Relaxed structures from a DFT study of P substituting for Si at the coherent interface of C54 TiSi2(001) with O-terminated α-quartz SiO2(0001)

They can include metastable forms and reference structures, such as a clean host or a free molecule. Learned potentials proposed many of the starting structures, and made any amorphous part.

A periodic cell (O36PSi52Ti19), relaxed in r2SCAN with the first 18 atoms held:
108
Lattice="7.1153 4.1324 0 -7.1577 4.1324 0 -1.769 0.4366 24.2586" pbc="T T T"
Si -3.811 5.605 0.044
Si -1.422 1.471 0.061
Si 0.935 5.606 0.055
Si -5.928 4.084 0.247
Si -1.172 4.086 0.249
Si 3.59 4.079 0.243
Si -2.284 0.858 21.632
Si -4.676 4.954 21.62
Si 0.068 4.98 21.626
O -5.15 3.595 22.317
O -0.385 3.609 22.315
O -2.787 7.751 22.315
O -2.396 1.996 22.814
O -4.781 6.104 22.794
O -0.05 6.122 22.802
Ti -5.499 3.092 24.097
Ti -0.74 3.095 24.093
Ti -3.137 7.232 24.092
Ti -0.177 0.673 2.2
Si 2.189 2.065 2.245
Ti -2.578 4.805 2.201
Ti 2.181 4.805 2.193
Si -0.21 6.202 2.25
Si -2.568 2.07 2.253
Si -4.952 3.379 2.278
Si -0.193 3.379 2.28
Si 4.563 3.379 2.28
Si -0.151 2.056 4.392
Si -2.605 3.409 4.38
Si 2.159 3.409 4.359
Ti -4.952 4.799 4.39
Ti -0.201 4.803 4.392
Ti 4.559 4.803 4.397
Si -2.546 6.181 4.395
Si 2.215 6.184 4.385
Si -0.251 7.546 4.37
Si 0.973 1.33 6.502
Ti -1.381 2.726 6.536
Ti 3.37 2.74 6.519
Si -3.725 4.141 6.528
Si 1.032 4.114 6.491
Si 5.785 4.132 6.524
Si -1.424 5.465 6.524
Si 3.326 5.483 6.525
Ti 0.981 6.866 6.511
Ti 0.964 2.715 8.631
Si -6.129 4.121 8.639
Si 0.943 5.435 8.591
Si -3.812 5.509 8.637
Si -1.386 1.316 8.691
Ti -3.725 2.731 8.7
Si -1.37 4.122 8.685
Si 3.38 4.136 8.667
Ti -1.412 6.866 8.658
P -4.967 3.33 10.687
Si -0.122 6.046 10.669
Si 2.125 2.059 10.769
Si 4.524 3.43 10.78
Si -0.171 3.519 10.788
Ti -2.682 4.762 10.769
Si -2.524 1.805 10.886
Ti -7.225 4.722 10.894
Ti 2.157 4.81 10.854
Si 3.194 2.941 12.648
Si -1.547 3.045 12.55
Ti -4.951 4.47 12.714
O -6.948 4.639 12.918
O 2.457 4.455 13.014
O -2.511 4.406 13.089
O -4.968 2.856 13.787
O -0.792 2.648 13.964
O -2.955 6.86 13.965
Si -0.035 1.26 14.34
Si 2.478 5.528 14.302
Si -2.38 5.424 14.425
O -0.876 5.536 14.922
O 3.955 5.501 14.942
O -5.663 5.553 14.91
O -0.83 0.494 15.509
O 1.525 4.888 15.455
O -3.287 4.785 15.592
Si 0.075 5.017 16.133
Si 4.829 4.931 16.163
Si -4.772 5.015 16.186
O -0.429 3.608 16.729
O -5.311 3.629 16.767
O 4.256 3.572 16.789
O -2.227 1.877 17.36
O 0.024 6.038 17.38
O -4.799 6.082 17.385
Si -1.336 3.073 17.968
Si 3.334 3.072 18.02
Si 0.931 7.208 18.013
O -7.144 4.206 18.633
O -2.314 4.203 18.574
O 2.407 4.238 18.618
O -5.196 2.568 19.18
O -0.385 2.57 19.169
O -2.875 6.648 19.193
Si -7.05 5.312 19.818
Si -2.297 5.27 19.799
Si 2.46 5.323 19.822
O -5.538 5.454 20.342
O -0.797 5.469 20.344
O -3.148 1.358 20.354
O -3.171 4.791 21.062
O -7.929 4.878 21.092
O 1.582 4.861 21.086

A periodic cell (O36PSi52Ti19), relaxed in r2SCAN with the first 18 atoms held:
108
Lattice="7.1153 4.1324 0 -7.1577 4.1324 0 -1.769 0.4366 24.2586" pbc="T T T"
Si -3.811 5.605 0.044
Si -1.422 1.471 0.061
Si 0.935 5.606 0.055
Si -5.928 4.084 0.247
Si -1.172 4.086 0.249
Si 3.59 4.079 0.243
Si -2.284 0.858 21.632
Si -4.676 4.954 21.62
Si 0.068 4.98 21.626
O -5.15 3.595 22.317
O -0.385 3.609 22.315
O -2.787 7.751 22.315
O -2.396 1.996 22.814
O -4.781 6.104 22.794
O -0.05 6.122 22.802
Ti -5.499 3.092 24.097
Ti -0.74 3.095 24.093
Ti -3.137 7.232 24.092
Ti -0.179 0.667 2.198
Si 2.188 2.06 2.243
Ti -2.58 4.8 2.2
Ti 2.179 4.799 2.194
Si -0.213 6.197 2.249
Si -2.572 2.065 2.254
Si -4.954 3.373 2.276
Si -0.195 3.372 2.278
Si 4.561 3.373 2.278
Si -0.151 2.049 4.387
Si -2.603 3.405 4.377
Si 2.156 3.403 4.362
Ti -4.956 4.797 4.388
Ti -0.203 4.799 4.389
Ti 4.562 4.792 4.395
Si -2.545 6.177 4.396
Si 2.206 6.176 4.38
Si -0.255 7.537 4.375
Si 0.964 1.317 6.503
Ti -1.388 2.707 6.529
Ti 3.364 2.725 6.52
Si -3.735 4.139 6.513
Si 1.023 4.105 6.483
Si 5.787 4.114 6.537
Si -1.43 5.463 6.529
Si 3.325 5.464 6.505
Ti 0.98 6.853 6.515
Ti -3.7 2.707 8.625
Ti 0.981 2.729 8.621
Si -6.098 4.125 8.632
Si 0.963 5.451 8.625
Si -1.384 1.309 8.704
Si -1.365 4.097 8.651
Si 3.386 4.136 8.656
Si -3.798 5.49 8.651
Ti -1.388 6.843 8.708
Si -4.893 3.393 10.644
Si -0.173 3.469 10.747
P -0.071 6.079 10.698
Si 2.127 2.001 10.758
Si 4.463 3.494 10.767
Ti -2.581 4.854 10.775
Si -2.598 1.891 10.877
Ti -7.236 4.679 10.909
Ti 2.136 4.774 10.884
Si -1.532 3.073 12.542
Si 3.178 2.926 12.662
Ti -4.952 4.489 12.752
O -6.953 4.638 12.935
O 2.418 4.44 13.025
O -2.456 4.45 13.083
O -4.959 2.856 13.793
O -2.912 6.902 13.945
O -0.794 2.658 13.957
Si -0.042 1.271 14.348
Si 2.472 5.524 14.308
Si -2.358 5.462 14.421
O 3.954 5.492 14.934
O -5.675 5.571 14.928
O -0.864 5.567 14.948
O -0.831 0.508 15.521
O 1.53 4.892 15.472
O -3.291 4.817 15.568
Si 4.824 4.939 16.166
Si -4.768 5.028 16.188
Si 0.08 5.026 16.15
O -0.433 3.616 16.735
O -5.294 3.636 16.769
O 4.258 3.578 16.796
O -2.241 1.891 17.357
O 0.039 6.042 17.401
O -4.792 6.086 17.395
Si -1.343 3.081 17.97
Si 3.336 3.081 18.027
Si 0.945 7.221 18.018
O -7.134 4.22 18.629
O -2.317 4.216 18.571
O 2.407 4.249 18.619
O -5.186 2.583 19.19
O -0.395 2.575 19.173
O -2.874 6.66 19.203
Si -7.05 5.319 19.82
Si -2.297 5.278 19.8
Si 2.462 5.332 19.824
O -5.539 5.463 20.346
O -0.797 5.472 20.346
O -3.146 1.361 20.355
O -3.172 4.791 21.061
O -7.93 4.876 21.091
O 1.582 4.865 21.086

A periodic cell (O36PSi52Ti19), relaxed in r2SCAN with the first 18 atoms held:
108
Lattice="7.1153 4.1324 0 -7.1577 4.1324 0 -1.769 0.4366 24.2586" pbc="T T T"
Si -3.811 5.605 0.044
Si -1.422 1.471 0.061
Si 0.935 5.606 0.055
Si -5.928 4.084 0.247
Si -1.172 4.086 0.249
Si 3.59 4.079 0.243
Si -2.284 0.858 21.632
Si -4.676 4.954 21.62
Si 0.068 4.98 21.626
O -5.15 3.595 22.317
O -0.385 3.609 22.315
O -2.787 7.751 22.315
O -2.396 1.996 22.814
O -4.781 6.104 22.794
O -0.05 6.122 22.802
Ti -5.499 3.092 24.097
Ti -0.74 3.095 24.093
Ti -3.137 7.232 24.092
Ti -0.179 0.669 2.199
Si 2.189 2.063 2.247
Ti -2.58 4.801 2.201
Ti 2.179 4.8 2.193
Si -0.213 6.196 2.25
Si -2.571 2.066 2.252
Si -4.952 3.377 2.276
Si -0.196 3.374 2.282
Si 4.56 3.371 2.277
Si -0.152 2.049 4.395
Si -2.6 3.403 4.375
Si 2.157 3.406 4.362
Ti -4.958 4.796 4.391
Ti -0.205 4.802 4.396
Ti 4.562 4.792 4.391
Si -2.545 6.176 4.399
Si 2.208 6.176 4.377
Si -0.261 7.54 4.371
Si 0.963 1.313 6.512
Ti -1.388 2.713 6.539
Ti 3.364 2.721 6.519
Si -3.729 4.132 6.512
Si 1.017 4.107 6.496
Si 5.786 4.115 6.539
Si -1.428 5.467 6.545
Si 3.329 5.469 6.495
Ti 0.978 6.864 6.501
Ti -3.722 2.705 8.629
Ti 0.976 2.721 8.628
Si 3.381 4.14 8.621
Si -3.844 5.45 8.637
Si 0.967 5.456 8.591
Si -1.397 1.321 8.696
Si -6.147 4.099 8.659
Si -1.376 4.107 8.687
Ti -1.434 6.856 8.733
Si -4.989 3.318 10.677
Si -0.015 6.023 10.703
Si 2.094 1.967 10.754
P 4.504 3.446 10.831
Si -0.165 3.502 10.785
Ti 2.198 4.721 10.811
Ti -2.647 4.814 10.772
Ti -0.146 0.577 10.932
Si -2.626 1.938 10.851
Si -1.561 3.065 12.536
Si 3.208 2.921 12.643
Ti -4.977 4.512 12.755
O -6.983 4.64 12.949
O 2.489 4.444 12.98
O -2.492 4.441 13.084
O -4.965 2.853 13.769
O -2.884 6.904 13.922
O -0.833 2.656 13.963
Si 2.478 5.52 14.273
Si -0.069 1.278 14.358
Si -2.367 5.456 14.416
O -0.873 5.55 14.94
O 3.943 5.501 14.94
O -5.696 5.58 14.926
O 1.519 4.865 15.415
O -0.845 0.511 15.537
O -3.308 4.835 15.567
Si 0.086 5.008 16.129
Si 4.806 4.942 16.171
Si -4.786 5.037 16.185
O -0.429 3.602 16.726
O -5.303 3.639 16.759
O 4.239 3.578 16.793
O -2.254 1.892 17.364
O 0.058 6.024 17.381
O -4.809 6.086 17.4
Si -1.341 3.076 17.966
Si 3.325 3.077 18.029
Si 0.945 7.211 18.008
O -7.14 4.202 18.629
O -2.308 4.217 18.568
O 2.4 4.244 18.625
O -5.182 2.581 19.181
O -0.393 2.564 19.166
O -2.878 6.656 19.199
Si -7.051 5.308 19.815
Si -2.296 5.277 19.799
Si 2.461 5.333 19.824
O -5.54 5.455 20.343
O -0.797 5.472 20.345
O -3.146 1.36 20.355
O -3.172 4.791 21.06
O -7.93 4.873 21.089
O 1.582 4.87 21.088

A periodic cell (O36PSi52Ti19), relaxed in r2SCAN with the first 18 atoms held:
108
Lattice="7.1153 4.1324 0 -7.1577 4.1324 0 -1.769 0.4366 24.2586" pbc="T T T"
Si -3.811 5.605 0.044
Si -1.422 1.471 0.061
Si 0.935 5.606 0.055
Si -5.928 4.084 0.247
Si -1.172 4.086 0.249
Si 3.59 4.079 0.243
Si -2.284 0.858 21.632
Si -4.676 4.954 21.62
Si 0.068 4.98 21.626
O -5.15 3.595 22.317
O -0.385 3.609 22.315
O -2.787 7.751 22.315
O -2.396 1.996 22.814
O -4.781 6.104 22.794
O -0.05 6.122 22.802
Ti -5.499 3.092 24.097
Ti -0.74 3.095 24.093
Ti -3.137 7.232 24.092
Ti -0.182 0.664 2.201
Si 2.186 2.057 2.247
Ti -2.582 4.796 2.202
Ti 2.176 4.795 2.193
Si -2.572 2.06 2.254
Si -4.955 3.372 2.277
Si -0.199 3.369 2.282
Si 4.558 3.368 2.279
Si -0.214 6.191 2.253
Si -0.151 2.046 4.398
Si -2.604 3.397 4.379
Si 2.15 3.397 4.365
Ti -4.962 4.792 4.391
Ti -0.202 4.791 4.4
Ti 4.558 4.79 4.395
Si -2.551 6.169 4.397
Si 2.209 6.172 4.38
Si -0.259 7.536 4.373
Si 0.957 1.312 6.521
Ti -1.394 2.707 6.541
Ti 3.363 2.721 6.522
Si -3.741 4.122 6.51
Si 1.022 4.092 6.514
Si 5.781 4.118 6.535
Si -1.428 5.456 6.53
Si 3.317 5.457 6.509
Ti 0.974 6.846 6.505
Ti -3.71 2.708 8.643
Si -6.125 4.073 8.643
Si 0.973 5.444 8.612
Si -3.816 5.458 8.625
Si -1.394 1.313 8.716
Ti 0.972 2.7 8.686
Si -1.394 4.117 8.676
Si 3.416 4.133 8.652
Ti -1.41 6.845 8.676
Si -5.002 3.269 10.684
Si -0.05 6.081 10.713
P 2.099 2.048 10.791
Si 4.544 3.465 10.778
Si -0.255 3.594 10.787
Ti 2.153 4.669 10.842
Ti -2.698 4.819 10.782
Ti -0.057 0.657 10.899
Si -2.628 1.864 10.896
Si -1.583 3.072 12.565
Si 3.254 2.891 12.698
Ti -4.938 4.573 12.728
O -6.943 4.696 12.919
O 2.465 4.408 12.996
O -2.509 4.448 13.098
O -4.947 2.864 13.71
O -0.816 2.674 13.97
O -2.809 6.954 13.975
Si 2.487 5.537 14.251
Si -0.047 1.293 14.35
Si -2.35 5.476 14.431
O -0.846 5.52 14.93
O 3.958 5.522 14.91
O -5.682 5.587 14.933
O 1.551 4.907 15.428
O -0.836 0.512 15.512
O -3.291 4.853 15.58
Si 0.112 5.016 16.132
Si 4.816 4.955 16.145
Si -4.772 5.048 16.192
O -0.386 3.609 16.741
O -5.288 3.65 16.765
O 4.241 3.604 16.789
O -2.236 1.912 17.334
O 0.059 6.042 17.376
O -4.8 6.1 17.404
Si -1.327 3.086 17.959
Si 3.335 3.094 18.025
Si 0.951 7.223 18.008
O -7.135 4.214 18.625
O -2.299 4.227 18.557
O 2.403 4.255 18.626
O -5.184 2.589 19.186
O -0.401 2.569 19.175
O -2.867 6.667 19.194
Si -7.053 5.313 19.817
Si -2.294 5.283 19.792
Si 2.461 5.34 19.827
O -5.544 5.46 20.348
O -0.797 5.474 20.347
O -3.146 1.366 20.358
O -3.175 4.795 21.05
O -7.931 4.87 21.09
O 1.583 4.872 21.09

A periodic cell (O36PSi52Ti19), relaxed in r2SCAN with the first 18 atoms held:
108
Lattice="7.1153 4.1324 0 -7.1577 4.1324 0 -1.769 0.4366 24.2586" pbc="T T T"
Si -3.811 5.605 0.044
Si -1.422 1.471 0.061
Si 0.935 5.606 0.055
Si -5.928 4.084 0.247
Si -1.172 4.086 0.249
Si 3.59 4.079 0.243
Si -2.284 0.858 21.632
Si -4.676 4.954 21.62
Si 0.068 4.98 21.626
O -5.15 3.595 22.317
O -0.385 3.609 22.315
O -2.787 7.751 22.315
O -2.396 1.996 22.814
O -4.781 6.104 22.794
O -0.05 6.122 22.802
Ti -5.499 3.092 24.097
Ti -0.74 3.095 24.093
Ti -3.137 7.232 24.092
Ti -0.179 0.673 2.199
Si 2.188 2.064 2.246
Ti -2.581 4.804 2.199
Ti 2.179 4.803 2.193
Si -0.213 6.2 2.249
Si -2.571 2.071 2.252
Si -4.954 3.38 2.279
Si -0.197 3.375 2.28
Si 4.562 3.378 2.276
Si -0.152 2.055 4.398
Si -2.606 3.411 4.376
Si 2.146 3.408 4.364
Ti -4.967 4.803 4.395
Ti -0.202 4.8 4.392
Ti 4.557 4.8 4.391
Si -2.556 6.181 4.388
Si 2.207 6.179 4.382
Si -0.258 7.545 4.368
Si 0.96 1.336 6.539
Ti -1.394 2.714 6.534
Ti 3.363 2.739 6.516
Si -3.746 4.141 6.511
Si 1.021 4.099 6.513
Si 5.785 4.13 6.522
Si -1.427 5.475 6.506
Si 3.318 5.464 6.505
Ti 0.972 6.862 6.503
Ti -3.7 2.719 8.629
Si -1.391 4.152 8.62
Si -3.818 5.487 8.626
Si 0.963 5.465 8.602
Si -1.42 1.293 8.708
Ti 0.932 2.729 8.715
Si -6.142 4.093 8.658
Si 3.375 4.137 8.66
Ti -1.426 6.856 8.65
Si -4.955 3.298 10.678
Ti -2.623 4.772 10.736
Si -0.102 6.117 10.678
Si 2.201 1.937 10.758
Si 4.495 3.446 10.772
Ti 2.107 4.715 10.845
Si -2.642 1.859 10.872
P -0.204 3.627 10.866
Ti -7.242 4.74 10.915
Si -1.549 3.043 12.531
Si 3.183 2.92 12.668
Ti -4.95 4.483 12.754
O -6.944 4.667 12.932
O 2.427 4.422 13.026
O -2.46 4.426 13.068
O -4.971 2.846 13.796
O -0.783 2.671 13.942
O -2.904 6.878 13.942
Si 2.472 5.513 14.299
Si -0.032 1.287 14.352
Si -2.353 5.436 14.412
O -0.859 5.546 14.937
O 3.957 5.49 14.923
O -5.67 5.582 14.938
O -0.829 0.521 15.518
O 1.537 4.882 15.472
O -3.289 4.796 15.559
Si 0.085 5.018 16.146
Si 4.823 4.943 16.16
Si -4.761 5.023 16.189
O -0.429 3.609 16.734
O -5.297 3.634 16.767
O 4.262 3.58 16.791
O -2.247 1.895 17.352
O 0.037 6.039 17.391
O -4.774 6.077 17.398
Si -1.344 3.079 17.968
Si 3.345 3.081 18.026
Si 0.942 7.216 18.014
O -7.136 4.214 18.628
O -2.315 4.218 18.569
O 2.41 4.244 18.618
O -5.188 2.577 19.185
O -0.398 2.57 19.171
O -2.864 6.664 19.203
Si -7.051 5.315 19.819
Si -2.295 5.279 19.8
Si 2.462 5.329 19.823
O -5.54 5.46 20.345
O -0.795 5.47 20.344
O -3.146 1.36 20.354
O -3.173 4.793 21.059
O -7.93 4.875 21.09
O 1.582 4.863 21.085

A periodic cell (O36PSi52Ti19), relaxed in r2SCAN with the first 18 atoms held:
108
Lattice="7.1153 4.1324 0 -7.1577 4.1324 0 -1.769 0.4366 24.2586" pbc="T T T"
Si -3.811 5.605 0.044
Si -1.422 1.471 0.061
Si 0.935 5.606 0.055
Si -5.928 4.084 0.247
Si -1.172 4.086 0.249
Si 3.59 4.079 0.243
Si -2.284 0.858 21.632
Si -4.676 4.954 21.62
Si 0.068 4.98 21.626
O -5.15 3.595 22.317
O -0.385 3.609 22.315
O -2.787 7.751 22.315
O -2.396 1.996 22.814
O -4.781 6.104 22.794
O -0.05 6.122 22.802
Ti -5.499 3.092 24.097
Ti -0.74 3.095 24.093
Ti -3.137 7.232 24.092
Ti -0.166 0.686 2.198
Si -2.559 2.085 2.247
Si 2.202 2.076 2.245
Ti -2.567 4.818 2.199
Ti 2.193 4.816 2.193
Si -0.2 6.213 2.245
Si -4.94 3.392 2.277
Si -0.182 3.392 2.28
Si 4.576 3.389 2.276
Si -0.127 2.067 4.387
Si -2.579 3.425 4.376
Si 2.183 3.423 4.366
Ti -4.928 4.814 4.391
Ti -0.173 4.817 4.392
Ti 4.584 4.817 4.385
Si -2.523 6.196 4.39
Si 2.243 6.195 4.379
Si -0.225 7.558 4.361
Si 1.01 1.372 6.511
Ti -1.351 2.746 6.524
Ti 3.407 2.758 6.521
Si 1.065 4.139 6.505
Si -3.699 4.156 6.528
Si 5.818 4.15 6.502
Si -1.398 5.483 6.519
Si 3.358 5.493 6.517
Ti 1.01 6.885 6.492
Si -1.323 1.319 8.639
Si -6.11 4.155 8.607
Si 1.032 5.501 8.599
Ti -1.355 6.884 8.641
Ti -3.636 2.736 8.674
Ti 1.027 2.755 8.674
Si -1.295 4.157 8.671
Si 3.463 4.153 8.658
Si -3.758 5.515 8.653
Si -5.014 3.407 10.607
Si -0.059 6.097 10.683
Si 2.17 2.004 10.818
Si 4.657 3.436 10.778
Si -0.105 3.612 10.806
Ti -2.628 4.753 10.752
Ti 2.266 4.858 10.798
Ti -0.094 0.672 10.882
P -2.57 1.89 10.955
Si -1.506 3.074 12.502
Si 3.269 3.045 12.552
Ti -5.032 4.395 12.757
O -7.007 4.641 12.931
O 2.465 4.47 13.009
O -2.557 4.36 13.079
O -5.043 2.822 13.826
O -3.108 6.753 13.949
O -0.859 2.638 13.957
Si -0.08 1.266 14.347
Si 2.437 5.493 14.32
Si -2.442 5.36 14.418
O -0.944 5.531 14.924
O -5.696 5.553 14.9
O 3.904 5.485 14.977
O 1.46 4.841 15.442
O -0.865 0.499 15.522
O -3.336 4.725 15.595
Si 0.015 4.996 16.127
Si 4.794 4.916 16.185
Si -4.817 4.995 16.183
O -0.492 3.584 16.714
O 4.234 3.539 16.784
O -5.375 3.614 16.751
O -2.264 1.846 17.393
O -0.013 6.009 17.381
O -4.823 6.058 17.385
Si -1.364 3.049 17.977
Si 3.315 3.044 18.021
Si 0.897 7.181 18.013
O -7.167 4.178 18.649
O -2.33 4.18 18.592
O 2.398 4.215 18.621
O -5.204 2.545 19.158
O -0.382 2.552 19.155
O -2.885 6.627 19.189
Si -7.051 5.299 19.819
Si -2.299 5.259 19.805
Si 2.459 5.31 19.817
O -3.149 1.35 20.348
O -5.535 5.441 20.333
O -0.796 5.464 20.34
O -3.168 4.79 21.075
O -7.927 4.882 21.098
O 1.581 4.86 21.085

A periodic cell (O36PSi52Ti19), relaxed in r2SCAN with the first 18 atoms held:
108
Lattice="7.1153 4.1324 0 -7.1577 4.1324 0 -1.769 0.4366 24.2586" pbc="T T T"
Si -3.811 5.605 0.044
Si -1.422 1.471 0.061
Si 0.935 5.606 0.055
Si -5.928 4.084 0.247
Si -1.172 4.086 0.249
Si 3.59 4.079 0.243
Si -2.284 0.858 21.632
Si -4.676 4.954 21.62
Si 0.068 4.98 21.626
O -5.15 3.595 22.317
O -0.385 3.609 22.315
O -2.787 7.751 22.315
O -2.396 1.996 22.814
O -4.781 6.104 22.794
O -0.05 6.122 22.802
Ti -5.499 3.092 24.097
Ti -0.74 3.095 24.093
Ti -3.137 7.232 24.092
Ti -0.164 0.686 2.199
Si -2.556 2.081 2.25
Si 2.204 2.071 2.242
Ti -2.56 4.814 2.197
Ti 2.196 4.815 2.192
Si -0.197 6.217 2.245
Si -4.932 3.395 2.275
Si -0.178 3.385 2.275
Si 4.579 3.383 2.272
Si -0.11 2.07 4.397
Si -2.558 3.418 4.378
Si 2.199 3.415 4.352
Ti -4.92 4.814 4.394
Ti -0.162 4.811 4.379
Ti 4.604 4.81 4.38
Si -2.499 6.189 4.38
Si 2.238 6.199 4.37
Si -0.22 7.556 4.366
Si 1.014 1.344 6.532
Ti 3.428 2.744 6.497
Si 1.076 4.117 6.478
Si -3.683 4.151 6.507
Si 5.83 4.162 6.516
Si -1.365 5.481 6.513
Si 3.377 5.505 6.478
Ti 1.023 6.89 6.502
Ti -1.335 2.743 6.553
Si 3.464 4.189 8.55
Si 1.058 5.446 8.544
Ti -3.644 2.745 8.628
Si -3.714 5.505 8.646
Ti -1.32 6.887 8.61
Ti 1.046 2.747 8.659
Si -6.043 4.121 8.685
Si -1.284 4.163 8.706
Si -1.324 1.35 8.77
Si 2.372 2.063 10.703
Si -4.867 3.35 10.72
Si 4.465 3.519 10.682
Si 0.065 6.115 10.672
Si -0.099 3.585 10.8
Si -2.588 1.908 10.855
Ti -2.481 4.917 10.859
Ti -7.189 4.763 10.997
Ti 2.241 4.778 11.011
P -1.304 6.91 12.237
Si -1.477 2.994 12.564
O 2.18 4.816 12.838
Ti -4.794 4.683 12.867
O -6.705 4.96 13.005
O -2.536 4.208 13.094
O -3.796 6.145 13.704
O -5.024 3.091 13.842
O -0.822 2.696 14.04
Si 2.285 5.667 14.219
Si -2.661 5.27 14.429
Si -0.041 1.342 14.478
O 3.746 5.481 14.892
O -1.215 5.657 14.993
O 1.252 5.07 15.322
O -5.849 5.647 15.322
O -1.029 0.43 15.363
O -3.392 4.598 15.712
Si 4.665 4.913 16.078
Si -0.152 5.093 16.093
Si -4.837 4.922 16.36
O -0.546 3.635 16.67
O 4.088 3.551 16.719
O -5.408 3.513 16.841
O -2.287 1.84 17.292
O -0.145 6.013 17.424
O -4.73 5.91 17.62
Si -1.401 3.041 17.916
Si 0.818 7.124 18.075
Si -3.816 7.158 18.058
O -2.358 4.151 18.599
O -7.204 4.162 18.69
O 2.4 4.17 18.677
O -0.409 2.534 19.092
O 1.82 6.618 19.23
O -2.762 6.677 19.18
Si -7.064 5.315 19.813
Si -2.284 5.258 19.783
Si 2.444 5.275 19.854
O -0.778 5.431 20.33
O -3.159 1.355 20.361
O -5.557 5.459 20.357
O -3.172 4.822 21.058
O 1.597 4.827 21.147
O -7.927 4.915 21.113

A slab (O36PSi52Ti19, net moment 0.6 μB), relaxed in r2SCAN with the first 18 atoms held:
108
Lattice="7.1153 4.1324 0 -7.1577 4.1324 0 0 0 37.04" pbc="T T F"
Si -4.676 4.954 15.169
Si 0.068 4.98 15.175
Si 4.831 4.99 15.181
O -5.15 3.595 15.866
O -0.385 3.609 15.864
O 4.371 3.619 15.863
O 2.377 1.972 16.343
O -2.396 1.996 16.363
O -0.05 6.122 16.351
Ti -0.74 3.095 17.642
Ti 4.021 3.1 17.641
Ti 1.616 7.224 17.646
Si -3.191 1.908 17.869
Si 1.578 1.91 17.852
Si -0.834 6.043 17.862
Si -0.539 0.388 18.054
Si -2.941 4.523 18.057
Si 1.821 4.516 18.051
O -0.459 1.627 6.483
O -2.863 5.767 6.488
O 1.91 5.768 6.483
O -0.68 2.888 7.467
O 4.08 2.896 7.473
O 1.687 7.028 7.468
Si -0.054 1.504 8.043
Si -2.456 5.64 8.047
Si 2.309 5.641 8.044
O 1.453 1.464 8.554
O -0.946 5.593 8.553
O 3.815 5.597 8.56
O -0.905 0.632 9.104
O -3.308 4.773 9.11
O 1.453 4.772 9.102
Si -4.785 4.984 9.723
Si -0.023 4.98 9.718
Si 4.736 4.978 9.723
O -5.322 3.572 10.29
O -0.553 3.565 10.283
O 4.199 3.567 10.292
O -2.348 1.848 10.995
O 2.395 1.857 10.993
O 0.001 5.983 10.99
Si -1.417 3.038 11.549
Si 3.329 3.041 11.555
Si 0.927 7.173 11.553
O 0.028 0.053 12.185
O -2.356 4.189 12.171
O 2.398 4.193 12.187
O -0.422 2.545 12.724
O 4.318 2.538 12.731
O 1.922 6.679 12.727
Si 0.103 1.162 13.36
Si -2.298 5.289 13.354
Si 2.457 5.3 13.364
O 1.61 1.32 13.903
O -0.797 5.472 13.904
O 3.959 5.484 13.915
O -0.771 0.734 14.649
O -3.164 4.827 14.637
O 1.583 4.858 14.647
Ti -4.344 5.244 20.008
Ti 0.413 5.242 20.005
Ti 5.173 5.244 20.008
Si -4.336 2.506 20.062
Si 0.426 2.505 20.055
Si -1.963 3.817 20.086
Si 2.794 3.819 20.089
Si -1.978 6.642 20.059
Si 0.395 7.95 20.085
Ti 0.442 1.106 22.202
Si -1.913 2.487 22.198
Si 2.846 2.489 22.204
Si -4.375 3.847 22.183
Si 0.391 3.847 22.174
Si 5.143 3.855 22.179
Ti -1.968 5.242 22.203
Ti 2.791 5.242 22.21
Si 0.448 6.621 22.199
Si -0.801 1.754 24.314
Ti -3.147 3.181 24.326
Ti 1.608 3.168 24.326
Si -5.493 4.559 24.345
Si -0.732 4.57 24.307
Si 4.018 4.562 24.333
Si -3.199 5.906 24.341
Ti -0.792 7.294 24.316
Si 1.563 5.925 24.351
Si -0.674 0.405 26.432
Ti -0.807 3.186 26.42
Si -0.797 5.899 26.447
Si 1.606 1.794 26.481
Ti -5.503 3.178 26.549
Ti 4 3.161 26.484
Si -3.154 4.558 26.507
Si 1.636 4.559 26.461
Si 3.936 5.931 26.45
Ti -1.907 1.134 28.494
Si 0.341 2.505 28.46
Si 2.794 3.949 28.587
Si -1.922 4.108 28.579
Ti 0.456 5.227 28.609
Si -1.783 6.63 28.601
Ti -4.39 5.32 28.67
Si 2.824 6.416 28.678
Si 0.368 7.967 28.758
P -2.724 2.829 30.256
Si 1.553 3.104 30.381
Ti -0.302 1.38 30.527
